Relaxed structures from a DFT study of B at the Σ5 (001) twist grain boundary in bcc Mo

They can include metastable forms and reference structures, such as a clean host or a free molecule. Learned potentials proposed many of the starting structures, and made any amorphous part.

A periodic cell (1 B and 164 Mo atoms), relaxed in r2SCAN with the first 32 atoms held:
165
Lattice="9.9636 0 0 0 9.9636 0 -1.9842 1.9842 26.1971" pbc="T T T"
Mo 8.542 0.077 0
Mo 5.398 1.915 0
Mo 3.56 5.059 0
Mo 0.416 6.897 0
Mo 2.547 2.244 0.391
Mo 6.412 4.729 0.389
Mo 7.529 7.226 0.391
Mo 1.431 9.711 0.389
Mo 3.637 0.346 1.726
Mo 0.344 1.646 1.73
Mo 8.619 5.328 1.726
Mo 5.326 6.629 1.73
Mo 7.367 2.426 1.924
Mo 4.48 3.487 1.946
Mo 1.596 4.55 1.923
Mo 2.384 7.408 1.924
Mo 9.462 8.469 1.946
Mo 6.578 9.532 1.923
Mo 4.986 2.981 24.251
Mo 1.066 5.079 24.274
Mo 3.925 5.868 24.273
Mo 0.004 7.963 24.251
Mo 6.049 10.062 24.274
Mo -1.057 10.85 24.273
Mo 1.845 2.138 24.471
Mo -1.837 3.827 24.467
Mo 6.827 7.12 24.471
Mo 3.145 8.81 24.467
Mo 6.228 4.914 25.808
Mo -1.239 6.03 25.807
Mo 1.246 9.896 25.808
Mo 3.743 11.012 25.807
Mo 8.489 0.497 3.407
Mo 5.455 1.499 3.401
Mo 2.481 2.454 3.394
Mo 9.463 3.488 3.405
Mo 6.478 4.523 3.389
Mo 3.504 5.476 3.413
Mo 0.473 6.48 3.409
Mo 7.464 7.432 3.389
Mo 4.478 8.467 3.396
Mo 1.496 9.506 3.389
Mo 3.483 0.49 4.93
Mo 0.493 1.508 4.933
Mo 8.467 5.471 4.936
Mo 5.472 6.488 4.931
Mo 7.466 2.493 4.973
Mo 4.48 3.49 4.986
Mo 1.494 4.485 4.989
Mo 2.481 7.473 4.973
Mo 9.464 8.47 4.991
Mo 6.478 9.466 4.958
Mo 8.47 0.499 6.532
Mo 5.468 1.5 6.521
Mo 2.48 2.494 6.537
Mo 9.464 3.494 6.539
Mo 6.469 4.49 6.526
Mo 3.482 5.474 6.545
Mo 0.493 6.477 6.543
Mo 7.471 7.47 6.523
Mo 4.477 8.465 6.515
Mo 1.485 9.47 6.526
Mo 0.494 1.503 8.085
Mo 7.473 2.5 8.085
Mo 4.475 3.491 8.129
Mo 8.46 5.481 8.099
Mo 5.472 6.475 8.073
Mo 2.478 7.469 8.092
Mo -0.501 8.46 8.137
Mo 6.472 9.472 8.051
Mo 3.47 10.465 8.072
Mo 1.485 4.496 8.151
Mo 5.458 1.526 9.616
Mo 4.466 8.458 9.62
Mo 2.488 2.535 9.686
Mo -0.481 3.487 9.684
Mo 6.451 4.49 9.669
Mo 3.476 5.443 9.69
Mo 0.492 6.479 9.685
Mo 7.476 7.5 9.658
Mo 1.463 9.47 9.67
Mo 8.477 10.442 9.657
Mo 6.347 9.577 11.015
Mo 5.484 6.474 11.139
Mo 3.368 10.4 11.149
Mo 0.495 1.496 11.154
Mo 7.579 2.561 11.159
Mo 8.36 5.42 11.186
Mo 2.592 7.542 11.163
Mo 4.628 3.341 11.359
Mo 1.345 4.647 11.38
Mo -0.358 8.315 11.37
Mo 2.426 2.746 12.694
Mo 3.574 5.25 12.708
Mo 7.372 7.725 12.745
Mo 8.487 10.21 12.71
Mo -0.421 3.05 13.106
Mo 6.402 4.917 13.103
Mo 4.613 8.091 13.102
B 6.26 9.743 13.098
Mo 1.432 9.89 13.1
Mo 4.244 10.858 13.445
Mo 6.734 2.004 13.48
Mo -0.74 5.914 13.496
Mo 1.775 7.057 13.484
Mo 4.843 3.116 14.83
Mo 1.156 4.835 14.817
Mo -0.134 8.105 14.839
Mo 1.942 1.882 15.009
Mo 7.98 3.979 15.04
Mo 4.059 6.075 15.03
Mo 6.923 6.853 15.046
Mo -0.921 11.06 15.034
Mo 2.993 8.97 15.056
Mo 6.093 9.835 15.182
Mo 6.963 1.999 16.54
Mo 0.006 3.003 16.509
Mo 2.998 3.976 16.504
Mo 5.988 4.947 16.522
Mo -0.947 5.972 16.511
Mo 1.963 6.961 16.506
Mo 1.009 9.935 16.526
Mo 4.018 10.96 16.538
Mo 4.977 7.949 16.573
Mo 8.008 8.941 16.577
Mo 1.015 4.969 18.046
Mo 2 1.98 18.098
Mo 4.978 2.983 18.058
Mo 7.983 3.978 18.111
Mo 3.988 5.962 18.104
Mo 6.984 6.953 18.124
Mo 0.01 7.959 18.066
Mo 2.993 8.957 18.123
Mo 5.99 9.956 18.145
Mo -0.981 10.957 18.11
Mo 1.993 6.966 19.65
Mo 6.982 1.99 19.664
Mo 0.013 2.984 19.657
Mo 2.996 3.977 19.651
Mo 5.988 4.968 19.67
Mo -0.987 5.964 19.66
Mo 4.984 7.96 19.68
Mo 7.982 8.952 19.675
Mo 1.008 9.953 19.671
Mo 3.988 10.955 19.673
Mo 4.989 2.983 21.205
Mo 1.003 4.978 21.207
Mo 3.99 5.964 21.223
Mo 0.01 7.962 21.209
Mo 5.984 9.962 21.236
Mo -0.989 10.949 21.223
Mo 1.989 1.987 21.26
Mo 7.989 3.975 21.264
Mo 6.973 6.966 21.266
Mo 3.006 8.956 21.266
Mo 6.979 2.008 22.79
Mo 0.007 2.982 22.793
Mo 2.998 3.956 22.788
Mo 6.023 4.979 22.808
Mo -1.027 5.963 22.803
Mo 1.995 6.986 22.784
Mo 4.986 7.961 22.802
Mo 7.981 8.937 22.796
Mo 1.04 9.961 22.807
Mo 3.95 10.948 22.807

A periodic cell (1 B and 163 Mo atoms), relaxed in r2SCAN with the first 32 atoms held:
164
Lattice="9.9636 0 0 0 9.9636 0 -1.9842 1.9842 26.1971" pbc="T T T"
Mo 8.542 0.077 0
Mo 5.398 1.915 0
Mo 3.56 5.059 0
Mo 0.416 6.897 0
Mo 2.547 2.244 0.391
Mo 6.412 4.729 0.389
Mo 7.529 7.226 0.391
Mo 1.431 9.711 0.389
Mo 3.637 0.346 1.726
Mo 0.344 1.646 1.73
Mo 8.619 5.328 1.726
Mo 5.326 6.629 1.73
Mo 7.367 2.426 1.924
Mo 4.48 3.487 1.946
Mo 1.596 4.55 1.923
Mo 2.384 7.408 1.924
Mo 9.462 8.469 1.946
Mo 6.578 9.532 1.923
Mo 4.986 2.981 24.251
Mo 1.066 5.079 24.274
Mo 3.925 5.868 24.273
Mo 0.004 7.963 24.251
Mo 6.049 10.062 24.274
Mo -1.057 10.85 24.273
Mo 1.845 2.138 24.471
Mo -1.837 3.827 24.467
Mo 6.827 7.12 24.471
Mo 3.145 8.81 24.467
Mo 6.228 4.914 25.808
Mo -1.239 6.03 25.807
Mo 1.246 9.896 25.808
Mo 3.743 11.012 25.807
Mo 8.498 0.507 3.43
Mo 5.468 1.509 3.425
Mo 2.493 2.464 3.408
Mo 9.475 3.497 3.418
Mo 6.491 4.532 3.401
Mo 3.514 5.489 3.417
Mo 0.483 6.492 3.422
Mo 7.477 7.451 3.407
Mo 4.494 8.482 3.413
Mo 1.507 9.515 3.402
Mo 5.495 6.509 4.944
Mo 3.505 0.51 4.957
Mo 0.509 1.528 4.96
Mo 7.486 2.511 5
Mo 4.503 3.51 5.002
Mo 1.518 4.503 4.999
Mo 8.489 5.489 4.953
Mo 2.504 7.494 4.985
Mo 9.487 8.492 5.013
Mo 6.502 9.489 5.006
Mo 4.512 8.506 6.546
Mo 8.499 0.523 6.589
Mo 5.505 1.528 6.574
Mo 2.518 2.519 6.569
Mo -0.469 3.51 6.564
Mo 6.504 4.517 6.551
Mo 3.519 5.509 6.558
Mo 0.522 6.505 6.564
Mo 7.503 7.507 6.56
Mo 1.516 9.501 6.552
Mo 0.532 1.538 8.138
Mo 7.508 2.526 8.144
Mo 4.523 3.518 8.148
Mo 8.505 5.514 8.113
Mo 5.522 6.518 8.082
Mo 2.528 7.518 8.106
Mo 3.516 10.513 8.118
Mo 1.532 4.525 8.159
Mo -0.458 8.498 8.181
Mo 6.51 9.526 8.178
Mo 5.525 1.567 9.741
Mo 2.558 2.592 9.737
Mo -0.423 3.508 9.716
Mo 6.495 4.528 9.681
Mo 3.532 5.513 9.698
Mo 0.546 6.494 9.697
Mo 7.539 7.565 9.7
Mo 4.54 8.54 9.657
Mo 1.51 9.512 9.693
Mo 8.509 10.474 9.77
Mo 5.52 6.547 11.109
Mo 0.644 1.596 11.235
Mo 7.643 2.628 11.219
Mo 8.421 5.419 11.152
Mo 2.669 7.559 11.168
Mo 3.395 10.438 11.187
Mo 4.546 3.572 11.376
Mo 1.52 4.726 11.45
Mo -0.24 8.27 11.408
Mo 6.282 9.681 11.423
B 3.691 5.701 12.296
Mo 8.568 10.176 12.643
Mo 7.403 7.736 12.67
Mo 4.577 7.922 13.144
Mo 1.359 9.875 13.137
Mo -0.227 2.947 13.202
Mo 5.931 5.018 13.233
Mo 6.758 1.992 13.421
Mo 2.896 3.803 13.409
Mo 1.837 6.787 13.4
Mo 4.12 10.921 13.429
Mo -0.879 5.907 13.481
Mo -0.115 8.002 14.804
Mo 6.045 9.818 14.806
Mo 1.925 1.882 14.911
Mo 4.91 2.962 14.932
Mo 7.915 3.931 14.924
Mo 0.966 4.864 14.939
Mo 3.922 5.893 14.867
Mo 6.856 6.852 15.011
Mo 2.956 8.886 14.967
Mo -0.979 10.983 15.002
Mo 6.924 1.944 16.488
Mo -0.037 2.944 16.494
Mo 2.944 3.914 16.507
Mo 5.929 4.915 16.495
Mo -1.031 5.927 16.503
Mo 1.927 6.913 16.485
Mo 4.922 7.921 16.459
Mo 7.939 8.914 16.46
Mo 0.984 9.9 16.46
Mo 3.972 10.897 16.492
Mo 3.955 5.931 18.039
Mo -0.035 7.929 18.022
Mo 5.959 9.91 18.027
Mo 1.964 1.937 18.059
Mo 4.95 2.939 18.061
Mo 7.939 3.942 18.067
Mo 0.969 4.935 18.062
Mo 6.945 6.93 18.074
Mo 2.963 8.916 18.067
Mo -1.024 10.911 18.067
Mo 6.955 1.958 19.636
Mo -0.019 2.951 19.641
Mo 2.968 3.944 19.643
Mo 5.956 4.945 19.646
Mo -1.023 5.944 19.646
Mo 1.967 6.939 19.631
Mo 4.958 7.933 19.631
Mo 7.948 8.929 19.626
Mo 0.979 9.924 19.637
Mo 3.967 10.921 19.64
Mo 1.97 1.967 21.238
Mo 4.968 2.958 21.198
Mo 7.969 3.955 21.24
Mo 0.982 4.961 21.204
Mo 3.973 5.948 21.194
Mo 6.954 6.95 21.241
Mo -0.013 7.946 21.182
Mo 2.988 8.938 21.24
Mo 5.966 9.938 21.189
Mo -1.01 10.93 21.201
Mo 6.968 1.994 22.775
Mo -0.005 2.97 22.784
Mo 2.988 3.948 22.782
Mo 6.012 4.969 22.796
Mo -1.039 5.954 22.795
Mo 1.985 6.979 22.775
Mo 4.977 7.953 22.781
Mo 7.971 8.929 22.778
Mo 1.03 9.95 22.793
Mo 3.945 10.936 22.796

A periodic cell (164 Mo atoms), relaxed in r2SCAN with the first 32 atoms held:
164
Lattice="9.9636 0 0 0 9.9636 0 -1.9842 1.9842 26.1971" pbc="T T T"
Mo 8.542 0.077 0
Mo 5.398 1.915 0
Mo 3.56 5.059 0
Mo 0.416 6.897 0
Mo 2.547 2.244 0.391
Mo 6.412 4.729 0.389
Mo 7.529 7.226 0.391
Mo 1.431 9.711 0.389
Mo 3.637 0.346 1.726
Mo 0.344 1.646 1.73
Mo 8.619 5.328 1.726
Mo 5.326 6.629 1.73
Mo 7.367 2.426 1.924
Mo 4.48 3.487 1.946
Mo 1.596 4.55 1.923
Mo 2.384 7.408 1.924
Mo 9.462 8.469 1.946
Mo 6.578 9.532 1.923
Mo 4.986 2.981 24.251
Mo 1.066 5.079 24.274
Mo 3.925 5.868 24.273
Mo 0.004 7.963 24.251
Mo 6.049 10.062 24.274
Mo -1.057 10.85 24.273
Mo 1.845 2.138 24.471
Mo -1.837 3.827 24.467
Mo 6.827 7.12 24.471
Mo 3.145 8.81 24.467
Mo 6.228 4.914 25.808
Mo -1.239 6.03 25.807
Mo 1.246 9.896 25.808
Mo 3.743 11.012 25.807
Mo 8.488 0.495 3.419
Mo 5.457 1.497 3.413
Mo 2.484 2.453 3.401
Mo 9.463 3.486 3.41
Mo 6.479 4.522 3.397
Mo 3.506 5.477 3.419
Mo 0.475 6.479 3.413
Mo 7.466 7.435 3.401
Mo 4.481 8.468 3.41
Mo 1.497 9.504 3.397
Mo 3.487 0.488 4.947
Mo 0.494 1.504 4.945
Mo 8.469 5.47 4.947
Mo 5.476 6.486 4.945
Mo 7.468 2.49 4.987
Mo 4.484 3.486 5.001
Mo 1.498 4.482 4.993
Mo 2.486 7.472 4.987
Mo 9.466 8.467 5.001
Mo 6.48 9.464 4.993
Mo 2.49 2.49 6.55
Mo -0.496 3.486 6.547
Mo 6.473 4.486 6.542
Mo 7.472 7.472 6.55
Mo 4.486 8.468 6.547
Mo 1.491 9.468 6.542
Mo 5.476 1.494 6.551
Mo 3.489 5.475 6.558
Mo 0.494 6.476 6.552
Mo 8.471 10.457 6.558
Mo 0.496 1.494 8.098
Mo 7.476 2.49 8.112
Mo 8.463 5.479 8.106
Mo 5.478 6.476 8.098
Mo 2.494 7.472 8.112
Mo 3.481 10.461 8.106
Mo 4.486 3.475 8.155
Mo 1.492 4.492 8.153
Mo -0.496 8.457 8.155
Mo 6.474 9.474 8.153
Mo 5.48 1.494 9.685
Mo 2.497 2.528 9.7
Mo -0.476 3.483 9.685
Mo 6.456 4.485 9.679
Mo 3.482 5.439 9.704
Mo 0.499 6.476 9.685
Mo 7.479 7.51 9.7
Mo 4.505 8.465 9.684
Mo 1.474 9.467 9.679
Mo 8.464 10.42 9.704
Mo 0.499 1.493 11.152
Mo 7.58 2.556 11.174
Mo 8.362 5.409 11.177
Mo 5.481 6.475 11.152
Mo 2.598 7.538 11.175
Mo 3.38 10.391 11.178
Mo 4.646 3.326 11.372
Mo 1.334 4.64 11.375
Mo -0.336 8.308 11.372
Mo 6.316 9.623 11.375
Mo 2.433 2.74 12.702
Mo 3.549 5.227 12.705
Mo 7.415 7.722 12.702
Mo 8.53 10.208 12.705
Mo -0.407 3.053 13.109
Mo 6.389 4.915 13.113
Mo 4.574 8.035 13.108
Mo 1.408 9.896 13.112
Mo 6.737 2.05 13.482
Mo -0.752 5.918 13.485
Mo 1.755 7.032 13.482
Mo 4.231 10.9 13.485
Mo 4.84 3.131 14.83
Mo 1.146 4.832 14.825
Mo -0.143 8.113 14.83
Mo 6.129 9.814 14.825
Mo 1.933 1.887 15.019
Mo 7.975 3.983 15.039
Mo 4.053 6.077 15.02
Mo 6.915 6.868 15.018
Mo 2.993 8.965 15.038
Mo -0.929 11.059 15.019
Mo 6.941 1.985 16.494
Mo 0 3.006 16.509
Mo 2.993 3.982 16.503
Mo 5.985 4.958 16.514
Mo -0.956 5.979 16.499
Mo 1.959 6.967 16.494
Mo 4.982 7.988 16.509
Mo 7.975 8.964 16.503
Mo 1.004 9.94 16.514
Mo 4.026 10.961 16.499
Mo 4.975 2.987 18.042
Mo 1.01 4.976 18.045
Mo -0.007 7.97 18.042
Mo 5.991 9.958 18.045
Mo 1.997 1.983 18.091
Mo 7.975 3.98 18.098
Mo 3.99 5.977 18.084
Mo 6.979 6.965 18.091
Mo 2.993 8.962 18.098
Mo -0.991 10.958 18.084
Mo 6.976 1.99 19.638
Mo 0.004 2.986 19.65
Mo 2.993 3.978 19.643
Mo -0.992 5.973 19.647
Mo 1.994 6.972 19.639
Mo 4.986 7.968 19.65
Mo 7.975 8.96 19.643
Mo 3.99 10.955 19.647
Mo 5.985 4.974 19.655
Mo 1.004 9.956 19.655
Mo 1.988 1.988 21.249
Mo 4.986 2.985 21.195
Mo 1.001 4.982 21.202
Mo 3.989 5.969 21.209
Mo 6.97 6.97 21.25
Mo 0.004 7.966 21.195
Mo 5.983 9.963 21.202
Mo -0.993 10.951 21.209
Mo 7.986 3.977 21.252
Mo 3.004 8.959 21.253
Mo 6.976 2.007 22.779
Mo 0.004 2.983 22.788
Mo 2.997 3.958 22.784
Mo 6.021 4.98 22.8
Mo -1.029 5.966 22.797
Mo 1.994 6.988 22.779
Mo 4.986 7.965 22.788
Mo 7.979 8.94 22.784
Mo 1.039 9.962 22.8
Mo 3.953 10.948 22.797

A slab (163 Mo atoms), relaxed in r2SCAN with the first 32 atoms held:
163
Lattice="9.9636 0 0 0 9.9636 0 0 0 38.3" pbc="T T F"
Mo 6.091 0.108 15.738
Mo 8.925 0.888 15.743
Mo 5.013 2.987 15.703
Mo 1.109 5.09 15.738
Mo 3.943 5.869 15.743
Mo 0.031 7.969 15.703
Mo 1.841 2.189 15.95
Mo 8.189 3.787 15.952
Mo 6.823 7.171 15.95
Mo 3.207 8.768 15.952
Mo 3.747 1.057 17.238
Mo 6.282 4.921 17.241
Mo 8.729 6.039 17.238
Mo 1.3 9.903 17.241
Mo 6.525 2.136 17.725
Mo 3.495 3.86 17.706
Mo 1.543 7.118 17.725
Mo 8.477 8.842 17.706
Mo 9.44 1.721 18.032
Mo 0.591 4.265 18.031
Mo 4.458 6.703 18.032
Mo 5.572 9.247 18.031
Mo 1.653 2.368 19.405
Mo 8.373 3.621 19.4
Mo 6.635 7.35 19.405
Mo 3.392 8.603 19.4
Mo 7.506 0.505 19.59
Mo 4.61 1.551 19.585
Mo 5.417 4.436 19.588
Mo 2.524 5.487 19.59
Mo 9.592 6.532 19.585
Mo 0.435 9.418 19.588
Mo 8.77 1.112 6.5
Mo 2.233 1.886 6.504
Mo 4.781 3.102 6.501
Mo 8.215 3.883 6.504
Mo 0.796 5.093 6.501
Mo 4.231 5.87 6.501
Mo 6.776 7.079 6.504
Mo 0.246 7.861 6.502
Mo 2.794 9.077 6.504
Mo 6.221 9.851 6.5
Mo 1.007 0.01 7.944
Mo 4.022 0.99 7.944
Mo 6.983 2.001 7.941
Mo 0.038 2.982 7.939
Mo 2.998 3.993 7.942
Mo 6.015 4.976 7.945
Mo 8.977 5.987 7.945
Mo 2.031 6.97 7.942
Mo 4.991 7.981 7.94
Mo 8.009 8.962 7.94
Mo 6.005 0.003 9.538
Mo 8.99 0.996 9.538
Mo 2.019 1.994 9.55
Mo 5.003 2.99 9.534
Mo 7.998 3.985 9.549
Mo 1.017 4.988 9.538
Mo 4.014 5.975 9.538
Mo 6.997 6.978 9.549
Mo 0.028 7.973 9.534
Mo 3.012 8.969 9.55
Mo 1.027 0 11.11
Mo 4.008 0.998 11.11
Mo 6.998 1.996 11.098
Mo 0.027 2.99 11.098
Mo 3.016 3.984 11.099
Mo 6.01 4.981 11.108
Mo 8.988 5.981 11.108
Mo 2.018 6.979 11.099
Mo 5.008 7.972 11.098
Mo 8 8.966 11.098
Mo 6.007 0.008 12.674
Mo 8.995 0.989 12.675
Mo 2.012 1.997 12.721
Mo 5.009 2.991 12.665
Mo 8.011 3.982 12.72
Mo 1.021 4.993 12.673
Mo 4.018 5.968 12.673
Mo 6.991 6.979 12.721
Mo 0.03 7.97 12.665
Mo 3.026 8.964 12.721
Mo 7.003 2.013 14.229
Mo 0.031 2.988 14.222
Mo 3.023 3.966 14.229
Mo 2.021 6.995 14.229
Mo 5.013 7.973 14.222
Mo 8.004 8.947 14.229
Mo 1.07 0.007 14.261
Mo 3.974 0.989 14.26
Mo 6.048 4.991 14.26
Mo 8.959 5.968 14.259
Mo 2.518 0.501 21.053
Mo 9.498 1.534 21.055
Mo 6.523 2.49 21.064
Mo 3.496 3.493 21.064
Mo 0.525 4.451 21.054
Mo 7.501 5.483 21.05
Mo 4.515 6.514 21.054
Mo 1.541 7.473 21.064
Mo 8.477 8.476 21.063
Mo 5.505 9.433 21.054
Mo 1.522 2.482 22.625
Mo 8.494 3.496 22.623
Mo 6.503 7.464 22.619
Mo 3.512 8.479 22.625
Mo 7.497 0.498 22.66
Mo 4.511 1.498 22.659
Mo 5.502 4.485 22.66
Mo 2.514 5.481 22.659
Mo 9.492 6.477 22.661
Mo 0.521 9.466 22.658
Mo 2.512 0.495 24.196
Mo 9.487 1.497 24.195
Mo 6.502 2.49 24.193
Mo 3.507 3.484 24.201
Mo 0.521 4.482 24.194
Mo 7.495 5.478 24.196
Mo 4.507 6.479 24.196
Mo 1.52 7.472 24.193
Mo 8.488 8.466 24.202
Mo 5.502 9.462 24.195
Mo 7.493 0.496 25.806
Mo 4.512 1.495 25.8
Mo 1.516 2.486 25.799
Mo 8.484 3.479 25.793
Mo 5.497 4.48 25.804
Mo 2.505 5.481 25.802
Mo 9.49 6.472 25.805
Mo 6.497 7.468 25.77
Mo 3.504 8.466 25.798
Mo 0.52 9.459 25.801
Mo 2.503 0.493 27.342
Mo 9.483 1.494 27.338
Mo 6.496 2.486 27.318
Mo 3.506 3.478 27.341
Mo 0.52 4.479 27.337
Mo 7.501 5.47 27.343
Mo 4.496 6.459 27.341
Mo 1.513 7.467 27.318
Mo 8.49 8.475 27.344
Mo 5.486 9.466 27.34
Mo 6.492 7.465 28.887
Mo 7.481 0.519 28.98
Mo 4.505 1.51 28.975
Mo 1.51 2.483 28.986
Mo 8.485 3.463 28.975
Mo 5.505 4.451 28.981
Mo 2.488 5.473 28.978
Mo 9.509 6.478 28.982
Mo 3.476 8.457 28.98
Mo 0.533 9.457 28.977
Mo 6.498 2.487 30.334
Mo 1.51 7.466 30.334
Mo 2.657 0.599 30.368
Mo 9.58 1.346 30.364
Mo 3.396 3.605 30.363
Mo 0.373 4.385 30.362
Mo 7.49 5.606 30.418
Mo 4.629 6.468 30.414
Mo 8.349 8.468 30.418
Mo 5.483 9.328 30.416
Mo 6.488 7.468 31.805

A slab (1 B and 164 Mo atoms), relaxed in r2SCAN with the first 32 atoms held:
165
Lattice="9.9636 0 0 0 9.9636 0 0 0 38.3" pbc="T T F"
Mo 6.091 0.108 15.738
Mo 8.925 0.887 15.743
Mo 5.013 2.987 15.703
Mo 1.109 5.09 15.738
Mo 3.943 5.869 15.743
Mo 0.031 7.969 15.703
Mo 1.841 2.189 15.95
Mo 8.189 3.787 15.952
Mo 6.823 7.171 15.95
Mo 3.207 8.769 15.952
Mo 3.747 1.057 17.239
Mo 6.282 4.921 17.241
Mo 8.729 6.039 17.239
Mo 1.3 9.903 17.241
Mo 6.525 2.136 17.725
Mo 3.495 3.86 17.706
Mo 1.543 7.118 17.725
Mo 8.477 8.842 17.706
Mo 9.441 1.721 18.032
Mo 0.591 4.265 18.031
Mo 4.458 6.703 18.032
Mo 5.572 9.247 18.031
Mo 1.653 2.368 19.405
Mo 8.374 3.621 19.4
Mo 6.635 7.35 19.405
Mo 3.392 8.603 19.4
Mo 7.506 0.505 19.589
Mo 4.61 1.551 19.585
Mo 5.417 4.436 19.588
Mo 2.524 5.487 19.589
Mo 9.592 6.533 19.585
Mo 0.435 9.418 19.588
B 4.044 0.976 5.788
Mo 5.943 0.012 6.474
Mo 8.806 1.087 6.512
Mo 2.154 1.956 6.48
Mo 4.95 2.885 6.483
Mo 8.183 3.884 6.517
Mo 0.803 5.042 6.502
Mo 4.142 5.865 6.53
Mo 6.892 7.108 6.524
Mo 0.235 7.865 6.502
Mo 3.02 9.087 6.481
Mo 1.046 0.002 7.889
Mo 6.981 1.989 7.942
Mo 0.039 2.977 7.948
Mo 3.042 3.972 7.899
Mo 6.016 4.995 7.927
Mo 8.979 5.991 7.922
Mo 2.042 6.954 7.92
Mo 5.005 7.981 7.923
Mo 8.007 8.967 7.906
Mo 4.01 0.997 8.072
Mo 9.003 0.982 9.534
Mo 8.012 3.985 9.549
Mo 1.033 4.991 9.521
Mo 4.027 5.967 9.544
Mo 0.031 7.975 9.514
Mo 2.007 2.003 9.569
Mo 5.025 3.014 9.557
Mo 7.005 6.979 9.553
Mo 3.006 8.944 9.566
Mo 6.023 9.956 9.554
Mo 4.008 0.999 11.134
Mo 7.008 1.997 11.1
Mo 0.03 2.986 11.095
Mo 3.022 3.983 11.089
Mo 6.017 4.986 11.103
Mo 8.995 5.984 11.096
Mo 2.026 6.972 11.091
Mo 5.015 7.965 11.093
Mo 8.012 8.966 11.091
Mo 1.03 9.961 11.095
Mo 6.014 0.01 12.677
Mo 9.001 0.989 12.674
Mo 2.015 1.995 12.727
Mo 5.014 2.994 12.671
Mo 8.016 3.981 12.72
Mo 1.026 4.993 12.666
Mo 4.022 5.967 12.676
Mo 6.996 6.98 12.719
Mo 0.032 7.971 12.657
Mo 3.031 8.96 12.724
Mo 7.006 2.014 14.229
Mo 0.032 2.989 14.223
Mo 3.023 3.966 14.225
Mo 2.023 6.993 14.23
Mo 5.014 7.973 14.22
Mo 8.008 8.946 14.229
Mo 1.071 0.006 14.254
Mo 3.975 0.989 14.267
Mo 6.053 4.992 14.26
Mo 8.963 5.971 14.254
Mo 2.522 0.504 21.051
Mo 9.501 1.536 21.055
Mo 6.526 2.493 21.066
Mo 3.499 3.496 21.064
Mo 0.528 4.455 21.054
Mo 7.504 5.486 21.051
Mo 4.519 6.518 21.054
Mo 1.544 7.476 21.066
Mo 8.481 8.478 21.064
Mo 5.51 9.437 21.055
Mo 1.528 2.488 22.621
Mo 8.499 3.503 22.622
Mo 6.51 7.47 22.621
Mo 3.517 8.484 22.622
Mo 7.503 0.505 22.658
Mo 4.517 1.502 22.658
Mo 5.509 4.49 22.658
Mo 2.521 5.487 22.658
Mo 9.499 6.483 22.658
Mo 0.527 9.472 22.658
Mo 2.521 0.503 24.197
Mo 9.496 1.506 24.197
Mo 6.511 2.498 24.196
Mo 3.518 3.491 24.203
Mo 0.531 4.49 24.196
Mo 7.503 5.484 24.197
Mo 4.514 6.488 24.197
Mo 1.529 7.48 24.196
Mo 8.499 8.473 24.203
Mo 5.513 9.472 24.196
Mo 7.501 0.508 25.804
Mo 4.522 1.503 25.803
Mo 1.528 2.497 25.782
Mo 8.497 3.492 25.795
Mo 5.511 4.489 25.802
Mo 2.52 5.49 25.804
Mo 9.503 6.485 25.802
Mo 6.51 7.479 25.782
Mo 3.515 8.474 25.795
Mo 0.529 9.47 25.802
Mo 2.521 0.495 27.344
Mo 9.487 1.502 27.342
Mo 6.509 2.498 27.317
Mo 3.529 3.493 27.345
Mo 0.53 4.501 27.341
Mo 7.503 5.477 27.344
Mo 4.505 6.484 27.342
Mo 1.527 7.479 27.317
Mo 8.511 8.475 27.345
Mo 5.511 9.483 27.341
Mo 1.526 2.497 28.899
Mo 6.508 7.478 28.899
Mo 7.484 0.514 28.982
Mo 4.525 1.522 28.984
Mo 8.492 3.476 28.983
Mo 5.531 4.481 28.982
Mo 2.502 5.496 28.982
Mo 9.506 6.504 28.984
Mo 3.51 8.457 28.983
Mo 0.549 9.463 28.982
Mo 6.51 2.5 30.324
Mo 1.527 7.481 30.324
Mo 2.535 0.637 30.422
Mo 9.626 1.488 30.421
Mo 3.388 3.509 30.424
Mo 0.515 4.362 30.42
Mo 7.517 5.618 30.422
Mo 4.644 6.47 30.421
Mo 8.369 8.49 30.424
Mo 5.497 9.343 30.42
Mo 1.525 2.501 31.806
Mo 6.507 7.481 31.806
